Relaxed surfaces of CrWAs4 (C2/m)

Miller indices refer to the conventional cell with roughly a = 13.2 Å, b = 3.3 Å, c = 8.9 Å, beta = 96.4°. A slab's termination, or an adsorbate's site, needn't be the most stable one. Unless it was free, the lattice is the bulk crystal's, which may come from another functional.

A (001) slab (16 As, 4 Cr and 4 W atoms), relaxed in RPBE:
24
Lattice="3.4084 0 0 0 13.2853 0 0 0 22.0102" pbc="T T F"
As 1.704 3.702 7.348
As 0 10.344 7.348
As 0 0.623 7.531
As 1.704 7.265 7.531
Cr 0 5.475 8.372
Cr 1.704 12.118 8.372
W 0 2.807 9.21
W 1.704 9.45 9.21
As 1.704 0.898 9.716
As 0 7.54 9.716
As 1.704 4.657 10.108
As 0 11.3 10.108
As 0 3.01 11.902
As 1.704 9.653 11.902
As 1.704 0.127 12.295
As 0 6.77 12.295
W 1.704 4.861 12.801
W 0 11.503 12.801
Cr 1.704 2.193 13.639
Cr 0 8.835 13.639
As 0 0.402 14.48
As 1.704 7.045 14.48
As 0 3.966 14.662
As 1.704 10.609 14.662

A (001) slab with H added as an adsorbate (32 As, 8 Cr, 1 H and 8 W atoms, net moment 0.4 μB), relaxed in RPBE with the first 24 atoms held:
49
Lattice="6.8168 0 0 0 13.2853 0 0 0 22.0102" pbc="T T F"
As 1.704 3.702 6.098
As 5.113 3.702 6.098
As 0 10.344 6.098
As 3.408 10.344 6.098
As 0 0.623 6.281
As 3.408 0.623 6.281
As 1.704 7.265 6.281
As 5.113 7.265 6.281
Cr 0 5.475 7.122
Cr 3.408 5.475 7.122
Cr 1.704 12.118 7.122
Cr 5.113 12.118 7.122
W 0 2.807 7.96
W 3.408 2.807 7.96
W 1.704 9.45 7.96
W 5.113 9.45 7.96
As 1.704 0.898 8.466
As 5.113 0.898 8.466
As 0 7.54 8.466
As 3.408 7.54 8.466
As 1.704 4.657 8.858
As 5.113 4.657 8.858
As 0 11.3 8.858
As 3.408 11.3 8.858
As 3.408 3.03 10.573
As 1.721 9.637 10.647
As 5.096 9.637 10.647
As 0 3.01 10.689
As 0 6.748 11.044
As 3.408 6.779 11.005
As 1.683 0.139 11.122
As 5.134 0.139 11.122
W 1.753 4.863 11.545
W 5.063 4.863 11.545
W 0 11.46 11.553
W 3.408 11.505 11.55
Cr 1.864 2.265 12.384
Cr 4.953 2.265 12.384
Cr 0 8.808 12.386
Cr 3.408 8.818 12.363
H 0 12.546 12.896
As 3.408 0.426 13.208
As 1.719 7.047 13.219
As 5.098 7.047 13.219
As 1.713 10.554 13.402
As 5.103 10.554 13.402
As 3.408 4.029 13.467
As 0 4.158 13.508
As 0 1.682 13.88

A (001) slab with H added as an adsorbate (32 As, 8 Cr, 1 H and 8 W atoms), relaxed in RPBE with the first 24 atoms held:
49
Lattice="6.8168 0 0 0 13.2853 0 0 0 22.0102" pbc="T T F"
As 1.704 3.702 6.098
As 5.113 3.702 6.098
As 0 10.344 6.098
As 3.408 10.344 6.098
As 0 0.623 6.281
As 3.408 0.623 6.281
As 1.704 7.265 6.281
As 5.113 7.265 6.281
Cr 0 5.475 7.122
Cr 3.408 5.475 7.122
Cr 1.704 12.118 7.122
Cr 5.113 12.118 7.122
W 0 2.807 7.96
W 3.408 2.807 7.96
W 1.704 9.45 7.96
W 5.113 9.45 7.96
As 1.704 0.898 8.466
As 5.113 0.898 8.466
As 0 7.54 8.466
As 3.408 7.54 8.466
As 1.704 4.657 8.858
As 5.113 4.657 8.858
As 0 11.3 8.858
As 3.408 11.3 8.858
As 5.113 9.658 10.648
As 0.008 3.031 10.66
As 3.4 3.031 10.66
As 1.704 9.642 10.672
As 3.453 6.787 10.967
As 6.772 6.787 10.967
As 1.704 0.125 11.055
As 5.113 0.125 11.054
W 5.113 4.878 11.538
W 1.704 4.914 11.571
W 0.002 11.496 11.56
W 3.407 11.496 11.56
Cr 1.704 2.206 12.388
Cr 5.113 2.198 12.393
Cr 3.433 8.811 12.404
Cr 6.792 8.811 12.404
As 0.004 0.407 13.23
As 3.404 0.407 13.23
As 5.113 7.047 13.221
As 1.704 7.073 13.237
As 0.011 4.003 13.41
As 3.397 4.003 13.41
As 1.704 10.614 13.432
As 5.113 10.601 13.416
H 1.704 6.716 14.733

A (001) slab with H added as an adsorbate (32 As, 8 Cr, 1 H and 8 W atoms, net moment 1.6 μB), relaxed in RPBE with the first 24 atoms held:
49
Lattice="6.8168 0 0 0 13.2853 0 0 0 22.0102" pbc="T T F"
As 1.704 3.702 6.098
As 5.113 3.702 6.098
As 0 10.344 6.098
As 3.408 10.344 6.098
As 0 0.623 6.281
As 3.408 0.623 6.281
As 1.704 7.265 6.281
As 5.113 7.265 6.281
Cr 0 5.475 7.122
Cr 3.408 5.475 7.122
Cr 1.704 12.118 7.122
Cr 5.113 12.118 7.122
W 0 2.807 7.96
W 3.408 2.807 7.96
W 1.704 9.45 7.96
W 5.113 9.45 7.96
As 1.704 0.898 8.466
As 5.113 0.898 8.466
As 0 7.54 8.466
As 3.408 7.54 8.466
As 1.704 4.657 8.858
As 5.113 4.657 8.858
As 0 11.3 8.858
As 3.408 11.3 8.858
As 0.014 3.004 10.65
As 3.394 3.004 10.65
As 5.113 9.651 10.649
As 1.704 9.65 10.65
As 0.002 6.762 11.044
As 3.406 6.762 11.044
As 1.704 0.132 11.064
As 5.113 0.135 11.074
W 5.113 4.853 11.534
W 1.704 4.854 11.576
W 3.411 11.5 11.552
W 6.814 11.5 11.552
Cr 1.704 2.185 12.375
Cr 5.113 2.212 12.399
Cr 0.001 8.829 12.38
Cr 3.408 8.829 12.38
As 3.424 0.437 13.245
As 6.801 0.437 13.245
As 5.113 7.033 13.218
As 1.704 7.059 13.227
As 0.015 3.941 13.445
As 3.393 3.941 13.445
As 1.704 10.597 13.403
As 5.113 10.585 13.412
H 1.704 2.194 13.982

A (001) slab (32 As, 8 Cr and 8 W atoms, net moment 1 μB), relaxed in RPBE with the first 24 atoms held:
48
Lattice="6.8168 0 0 0 13.2853 0 0 0 22.0102" pbc="T T F"
As 1.704 3.702 6.098
As 5.113 3.702 6.098
As 0 10.344 6.098
As 3.408 10.344 6.098
As 0 0.623 6.281
As 3.408 0.623 6.281
As 1.704 7.265 6.281
As 5.113 7.265 6.281
Cr 0 5.475 7.122
Cr 3.408 5.475 7.122
Cr 1.704 12.118 7.122
Cr 5.113 12.118 7.122
W 0 2.807 7.96
W 3.408 2.807 7.96
W 1.704 9.45 7.96
W 5.113 9.45 7.96
As 1.704 0.898 8.466
As 5.113 0.898 8.466
As 0 7.54 8.466
As 3.408 7.54 8.466
As 1.704 4.657 8.858
As 5.113 4.657 8.858
As 0 11.3 8.858
As 3.408 11.3 8.858
As 3.408 3.035 10.579
As 1.708 9.664 10.64
As 5.108 9.664 10.64
As 0 3.02 10.69
As 3.408 6.803 11.029
As 1.668 0.159 11.115
As 5.149 0.159 11.115
As 0 6.754 11.059
W 0 11.486 11.523
W 3.408 11.525 11.53
W 1.762 4.87 11.55
W 5.055 4.87 11.55
Cr 1.855 2.264 12.401
Cr 4.962 2.264 12.401
Cr 0 8.81 12.413
Cr 3.408 8.867 12.375
As 3.408 0.428 13.203
As 1.736 7.061 13.242
As 5.081 7.061 13.242
As 1.655 10.665 13.379
As 5.162 10.665 13.379
As 3.408 4.032 13.47
As 0 4.196 13.5
As 0 1.735 13.939

A (001) slab with CO added as an adsorbate (32 As, 1 C, 8 Cr, 1 O and 8 W atoms, net moment 1.3 μB), relaxed in RPBE with the first 24 atoms held:
50
Lattice="6.8168 0 0 0 13.2853 0 0 0 22.0102" pbc="T T F"
As 1.704 3.702 6.098
As 5.113 3.702 6.098
As 0 10.344 6.098
As 3.408 10.344 6.098
As 0 0.623 6.281
As 3.408 0.623 6.281
As 1.704 7.265 6.281
As 5.113 7.265 6.281
Cr 0 5.475 7.122
Cr 3.408 5.475 7.122
Cr 1.704 12.118 7.122
Cr 5.113 12.118 7.122
W 0 2.807 7.96
W 3.408 2.807 7.96
W 1.704 9.45 7.96
W 5.113 9.45 7.96
As 1.704 0.898 8.466
As 5.113 0.898 8.466
As 0 7.54 8.466
As 3.408 7.54 8.466
As 1.704 4.657 8.858
As 5.113 4.657 8.858
As 0 11.3 8.858
As 3.408 11.3 8.858
As 0.001 3.016 10.644
As 3.41 3.006 10.643
As 1.69 9.662 10.668
As 5.128 9.664 10.671
As 1.703 0.136 11.027
As 5.117 0.136 11.029
As 3.41 6.777 11.03
As 0.001 6.801 11.118
W 1.71 4.86 11.543
W 5.11 4.861 11.544
W 3.408 11.515 11.521
W 0.003 11.502 11.56
Cr 1.707 2.195 12.373
Cr 5.113 2.196 12.373
Cr 3.404 8.848 12.391
Cr 0.005 8.829 12.547
As 0.001 0.433 13.216
As 3.41 0.405 13.213
As 1.799 7.012 13.267
As 5.017 7.013 13.27
As 3.41 3.941 13.407
As 0.001 3.959 13.404
As 1.708 10.696 13.448
As 5.113 10.695 13.447
C 0.003 8.702 14.436
O 0 8.66 15.602
